Relaxed structures from a DFT study of SiH2Cl adsorbed on Si-terminated tetragonal MoSi2(112)

They can include metastable forms and reference structures, such as a clean host or a free molecule. Learned potentials proposed many of the starting structures, and made any amorphous part.

A slab (ClH2Mo24Si61), relaxed in rev-vdW-DF2 with the first 48 atoms held:
88
Lattice="12.8556 0 0 -3.222 9.6417 0 0 0 25" pbc="T T F"
Si 3.178 3.18 6
Si 9.606 3.18 6
Si -0.039 6.394 6
Si 6.389 6.394 6
Si 3.172 9.608 6
Si 9.6 9.608 6
Si 5.609 2.397 6.673
Si 12.036 2.397 6.673
Si 2.392 5.611 6.673
Si 8.82 5.611 6.673
Si -0.825 8.825 6.673
Si 5.603 8.825 6.673
Mo 1.581 1.583 7.321
Mo 8.009 1.583 7.321
Mo 4.793 4.797 7.321
Mo 11.22 4.797 7.321
Mo 1.576 8.011 7.321
Mo 8.004 8.011 7.321
Si 3.982 0.769 7.968
Si 10.41 0.769 7.968
Si 0.765 3.983 7.968
Si 7.193 3.983 7.968
Si 3.977 7.197 7.968
Si 10.404 7.197 7.968
Si 3.196 3.199 8.641
Si 9.624 3.199 8.641
Si -0.02 6.413 8.641
Si 6.407 6.413 8.641
Si 3.191 9.627 8.641
Si 9.619 9.627 8.641
Mo 5.597 2.385 9.289
Mo 12.024 2.385 9.289
Mo 2.38 5.599 9.289
Mo 8.808 5.599 9.289
Mo -0.836 8.813 9.289
Mo 5.591 8.813 9.289
Si 1.57 1.571 9.937
Si 7.997 1.571 9.937
Si 4.781 4.785 9.937
Si 11.209 4.785 9.937
Si 1.564 7.999 9.937
Si 7.992 7.999 9.937
Si 4 0.787 10.609
Si 10.428 0.787 10.609
Si 0.784 4.001 10.609
Si 7.212 4.001 10.609
Si 3.995 7.215 10.609
Si 10.423 7.215 10.609
Mo 3.19 3.189 11.264
Mo 9.626 3.186 11.255
Mo -0.026 6.404 11.261
Mo 6.397 6.41 11.26
Mo 3.186 9.62 11.267
Mo 9.61 9.617 11.263
Si 12.032 2.405 11.847
Si 2.393 5.617 11.846
Si 8.826 5.615 11.844
Si -0.828 8.83 11.848
Si 5.599 8.834 11.847
Si 5.613 2.4 11.861
Si 1.59 1.57 12.729
Si 8.011 1.585 12.749
Si 4.811 4.777 12.74
Si 11.229 4.784 12.735
Si 1.586 7.996 12.728
Si 8.011 7.994 12.72
Mo 7.236 4.014 13.138
Mo 4.015 0.801 13.162
Mo 10.447 0.803 13.17
Mo 0.811 4.02 13.168
Mo -2.412 7.234 13.173
Mo 4.018 7.239 13.175
Si 3.236 3.135 13.861
Si 9.642 3.153 13.858
Si 6.426 6.339 13.869
Si 0.001 6.36 13.859
Si 3.189 9.595 13.858
Si 9.637 9.571 13.862
Si -0.6 2.294 14.315
Si 2.615 5.507 14.313
Si 8.971 5.53 14.309
Si -0.6 8.729 14.317
Si 5.824 8.712 14.313
Si 5.816 2.296 14.442
Si 5.788 2.52 16.781
Cl 5.207 4.48 17.214
H 7.155 2.333 17.354
H 4.819 1.617 17.472

A slab (ClH2Mo24Si61), relaxed in rev-vdW-DF2 with the first 48 atoms held:
88
Lattice="12.8556 0 0 -3.222 9.6417 0 0 0 25" pbc="T T F"
Si 3.178 3.18 6
Si 9.606 3.18 6
Si -0.039 6.394 6
Si 6.389 6.394 6
Si 3.172 9.608 6
Si 9.6 9.608 6
Si 5.609 2.397 6.673
Si 12.036 2.397 6.673
Si 2.392 5.611 6.673
Si 8.82 5.611 6.673
Si -0.825 8.825 6.673
Si 5.603 8.825 6.673
Mo 1.581 1.583 7.321
Mo 8.009 1.583 7.321
Mo 4.793 4.797 7.321
Mo 11.22 4.797 7.321
Mo 1.576 8.011 7.321
Mo 8.004 8.011 7.321
Si 3.982 0.769 7.968
Si 10.41 0.769 7.968
Si 0.765 3.983 7.968
Si 7.193 3.983 7.968
Si 3.977 7.197 7.968
Si 10.404 7.197 7.968
Si 3.196 3.199 8.641
Si 9.624 3.199 8.641
Si -0.02 6.413 8.641
Si 6.407 6.413 8.641
Si 3.191 9.627 8.641
Si 9.619 9.627 8.641
Mo 5.597 2.385 9.289
Mo 12.024 2.385 9.289
Mo 2.38 5.599 9.289
Mo 8.808 5.599 9.289
Mo -0.836 8.813 9.289
Mo 5.591 8.813 9.289
Si 1.57 1.571 9.937
Si 7.997 1.571 9.937
Si 4.781 4.785 9.937
Si 11.209 4.785 9.937
Si 1.564 7.999 9.937
Si 7.992 7.999 9.937
Si 4 0.787 10.609
Si 10.428 0.787 10.609
Si 0.784 4.001 10.609
Si 7.212 4.001 10.609
Si 3.995 7.215 10.609
Si 10.423 7.215 10.609
Mo 3.199 3.187 11.256
Mo 9.618 3.19 11.266
Mo -0.031 6.41 11.26
Mo 6.402 6.404 11.262
Mo 3.182 9.617 11.264
Mo 9.612 9.619 11.263
Si 5.605 2.404 11.848
Si 2.397 5.616 11.843
Si 8.821 5.617 11.847
Si -0.829 8.834 11.846
Si 5.599 8.831 11.848
Si 12.041 2.4 11.861
Si 1.58 1.585 12.75
Si 8.018 1.57 12.732
Si 4.802 4.783 12.73
Si 11.239 4.778 12.739
Si 1.584 7.995 12.725
Si 8.015 7.997 12.724
Mo 0.807 4.015 13.136
Mo 4.018 0.805 13.168
Mo 10.445 0.801 13.165
Mo 7.237 4.019 13.168
Mo -2.41 7.238 13.176
Mo 4.017 7.234 13.174
Si 3.207 3.146 13.864
Si 9.663 3.137 13.864
Si 0.001 6.344 13.864
Si 6.429 6.359 13.858
Si 3.209 9.574 13.863
Si 9.617 9.595 13.853
Si 5.817 2.3 14.317
Si 2.558 5.516 14.306
Si 9.033 5.512 14.316
Si -0.61 8.72 14.314
Si 5.832 8.726 14.316
Si -0.607 2.297 14.442
Si -0.525 2.393 16.785
Cl 1.49 2.524 17.323
H -1.205 3.613 17.32
H 11.782 1.171 17.447

A slab (ClH2Mo24Si61), relaxed in rev-vdW-DF2 with the first 48 atoms held:
88
Lattice="12.8556 0 0 -3.222 9.6417 0 0 0 25" pbc="T T F"
Si 3.178 3.18 6
Si 9.606 3.18 6
Si -0.039 6.394 6
Si 6.389 6.394 6
Si 3.172 9.608 6
Si 9.6 9.608 6
Si 5.609 2.397 6.673
Si 12.036 2.397 6.673
Si 2.392 5.611 6.673
Si 8.82 5.611 6.673
Si -0.825 8.825 6.673
Si 5.603 8.825 6.673
Mo 1.581 1.583 7.321
Mo 8.009 1.583 7.321
Mo 4.793 4.797 7.321
Mo 11.22 4.797 7.321
Mo 1.576 8.011 7.321
Mo 8.004 8.011 7.321
Si 3.982 0.769 7.968
Si 10.41 0.769 7.968
Si 0.765 3.983 7.968
Si 7.193 3.983 7.968
Si 3.977 7.197 7.968
Si 10.404 7.197 7.968
Si 3.196 3.199 8.641
Si 9.624 3.199 8.641
Si -0.02 6.413 8.641
Si 6.407 6.413 8.641
Si 3.191 9.627 8.641
Si 9.619 9.627 8.641
Mo 5.597 2.385 9.289
Mo 12.024 2.385 9.289
Mo 2.38 5.599 9.289
Mo 8.808 5.599 9.289
Mo -0.836 8.813 9.289
Mo 5.591 8.813 9.289
Si 1.57 1.571 9.937
Si 7.997 1.571 9.937
Si 4.781 4.785 9.937
Si 11.209 4.785 9.937
Si 1.564 7.999 9.937
Si 7.992 7.999 9.937
Si 4 0.787 10.609
Si 10.428 0.787 10.609
Si 0.784 4.001 10.609
Si 7.212 4.001 10.609
Si 3.995 7.215 10.609
Si 10.423 7.215 10.609
Mo 3.19 3.19 11.261
Mo 9.613 3.196 11.26
Mo -0.029 6.403 11.263
Mo 6.401 6.405 11.263
Mo 3.185 9.618 11.266
Mo 9.621 9.615 11.256
Si 5.61 2.402 11.847
Si 12.041 2.403 11.844
Si 2.388 5.617 11.848
Si 8.816 5.62 11.846
Si -0.828 8.831 11.848
Si 5.608 8.827 11.861
Si 1.59 1.569 12.73
Si 8.028 1.565 12.739
Si 4.803 4.783 12.726
Si 11.228 4.782 12.725
Si 1.585 7.998 12.732
Si 8.002 8.013 12.751
Mo 10.451 0.801 13.138
Mo 4.026 0.806 13.168
Mo 0.806 4.02 13.174
Mo 7.234 4.024 13.175
Mo -2.415 7.232 13.168
Mo 4.011 7.228 13.164
Si 3.217 3.146 13.858
Si 9.646 3.132 13.863
Si -0.002 6.361 13.862
Si 6.406 6.381 13.852
Si 3.23 9.566 13.865
Si 9.63 9.574 13.864
Si -0.653 2.303 14.306
Si 5.817 2.302 14.316
Si 2.617 5.515 14.317
Si 9.032 5.509 14.315
Si -0.62 8.73 14.318
Si 5.812 8.725 14.443
Si 5.905 8.803 16.787
H 8.506 0.409 17.328
Cl 7.927 8.837 17.315
H 5.305 7.607 17.45

A slab (ClH2Mo24Si61), relaxed in rev-vdW-DF2 with the first 48 atoms held:
88
Lattice="12.8556 0 0 -3.222 9.6417 0 0 0 25" pbc="T T F"
Si 3.178 3.18 6
Si 9.606 3.18 6
Si -0.039 6.394 6
Si 6.389 6.394 6
Si 3.172 9.608 6
Si 9.6 9.608 6
Si 5.609 2.397 6.673
Si 12.036 2.397 6.673
Si 2.392 5.611 6.673
Si 8.82 5.611 6.673
Si -0.825 8.825 6.673
Si 5.603 8.825 6.673
Mo 1.581 1.583 7.321
Mo 8.009 1.583 7.321
Mo 4.793 4.797 7.321
Mo 11.22 4.797 7.321
Mo 1.576 8.011 7.321
Mo 8.004 8.011 7.321
Si 3.982 0.769 7.968
Si 10.41 0.769 7.968
Si 0.765 3.983 7.968
Si 7.193 3.983 7.968
Si 3.977 7.197 7.968
Si 10.404 7.197 7.968
Si 3.196 3.199 8.641
Si 9.624 3.199 8.641
Si -0.02 6.413 8.641
Si 6.407 6.413 8.641
Si 3.191 9.627 8.641
Si 9.619 9.627 8.641
Mo 5.597 2.385 9.289
Mo 12.024 2.385 9.289
Mo 2.38 5.599 9.289
Mo 8.808 5.599 9.289
Mo -0.836 8.813 9.289
Mo 5.591 8.813 9.289
Si 1.57 1.571 9.937
Si 7.997 1.571 9.937
Si 4.781 4.785 9.937
Si 11.209 4.785 9.937
Si 1.564 7.999 9.937
Si 7.992 7.999 9.937
Si 4 0.787 10.609
Si 10.428 0.787 10.609
Si 0.784 4.001 10.609
Si 7.212 4.001 10.609
Si 3.995 7.215 10.609
Si 10.423 7.215 10.609
Mo 3.187 3.189 11.264
Mo 9.618 3.191 11.262
Mo -0.019 6.401 11.256
Mo 6.401 6.404 11.265
Mo 3.185 9.618 11.262
Mo 9.608 9.623 11.26
Si 5.604 2.404 11.847
Si 12.032 2.406 11.846
Si 2.388 5.619 11.847
Si -0.82 8.83 11.844
Si 5.604 8.831 11.846
Si 8.825 5.612 11.862
Si 1.588 1.567 12.724
Si 8.021 1.569 12.725
Si 4.803 4.784 12.73
Si 1.585 7.997 12.733
Si 8.023 7.992 12.735
Si 11.218 4.797 12.75
Mo -2.41 7.228 13.145
Mo 4.023 0.806 13.174
Mo 10.451 0.809 13.175
Mo 0.801 4.018 13.169
Mo 7.229 4.016 13.159
Mo 4.021 7.234 13.168
Si 3.215 3.142 13.863
Si 9.62 3.161 13.855
Si 6.448 6.347 13.864
Si -0.003 6.362 13.859
Si 3.213 9.571 13.861
Si 9.64 9.559 13.863
Si -0.606 2.291 14.315
Si 5.847 2.296 14.314
Si 2.612 5.507 14.315
Si -0.658 8.734 14.307
Si 5.824 8.719 14.314
Si 9.038 5.499 14.446
Si 9.117 5.507 16.792
H 10.535 5.619 17.251
H 8.317 6.628 17.37
Cl 8.362 3.721 17.558

A slab (ClH2Mo24Si61), relaxed in rev-vdW-DF2 with the first 48 atoms held:
88
Lattice="12.8556 0 0 -3.222 9.6417 0 0 0 25" pbc="T T F"
Si 3.178 3.18 6
Si 9.606 3.18 6
Si -0.039 6.394 6
Si 6.389 6.394 6
Si 3.172 9.608 6
Si 9.6 9.608 6
Si 5.609 2.397 6.673
Si 12.036 2.397 6.673
Si 2.392 5.611 6.673
Si 8.82 5.611 6.673
Si -0.825 8.825 6.673
Si 5.603 8.825 6.673
Mo 1.581 1.583 7.321
Mo 8.009 1.583 7.321
Mo 4.793 4.797 7.321
Mo 11.22 4.797 7.321
Mo 1.576 8.011 7.321
Mo 8.004 8.011 7.321
Si 3.982 0.769 7.968
Si 10.41 0.769 7.968
Si 0.765 3.983 7.968
Si 7.193 3.983 7.968
Si 3.977 7.197 7.968
Si 10.404 7.197 7.968
Si 3.196 3.199 8.641
Si 9.624 3.199 8.641
Si -0.02 6.413 8.641
Si 6.407 6.413 8.641
Si 3.191 9.627 8.641
Si 9.619 9.627 8.641
Mo 5.597 2.385 9.289
Mo 12.024 2.385 9.289
Mo 2.38 5.599 9.289
Mo 8.808 5.599 9.289
Mo -0.836 8.813 9.289
Mo 5.591 8.813 9.289
Si 1.57 1.571 9.937
Si 7.997 1.571 9.937
Si 4.781 4.785 9.937
Si 11.209 4.785 9.937
Si 1.564 7.999 9.937
Si 7.992 7.999 9.937
Si 4 0.787 10.609
Si 10.428 0.787 10.609
Si 0.784 4.001 10.609
Si 7.212 4.001 10.609
Si 3.995 7.215 10.609
Si 10.423 7.215 10.609
Mo 3.19 3.192 11.266
Mo 9.614 3.19 11.269
Mo -0.026 6.394 11.253
Mo 6.407 6.401 11.257
Mo 3.181 9.617 11.265
Mo 9.614 9.624 11.264
Si 5.605 2.399 11.845
Si 8.816 5.623 11.847
Si -0.825 8.834 11.847
Si 5.608 8.834 11.842
Si 12.042 2.401 11.874
Si 2.383 5.603 11.947
Si 1.585 1.572 12.739
Si 8.021 1.559 12.723
Si 4.823 4.806 12.664
Si 11.23 4.777 12.73
Si 1.595 7.983 12.727
Si 8.014 7.997 12.737
Mo 4.026 0.806 13.175
Mo 10.442 0.804 13.153
Mo 0.786 4.008 13.216
Mo 7.23 4.021 13.174
Mo -2.413 7.24 13.163
Mo 4.038 7.234 13.155
Si 3.214 3.143 13.84
Si -0.015 6.359 13.833
Si 9.662 3.126 13.868
Si 6.428 6.351 13.863
Si 3.208 9.533 13.874
Si 9.623 9.595 13.852
Si 5.889 2.245 14.302
Si 9.074 5.489 14.31
Si -0.581 8.703 14.315
Si 5.831 8.724 14.293
Si -0.617 2.268 14.502
Si 2.872 5.488 14.564
Si 1.237 4.308 15.705
H -0.743 2.228 16.004
H 1.84 3.241 16.571
Cl -0.138 5.277 16.975
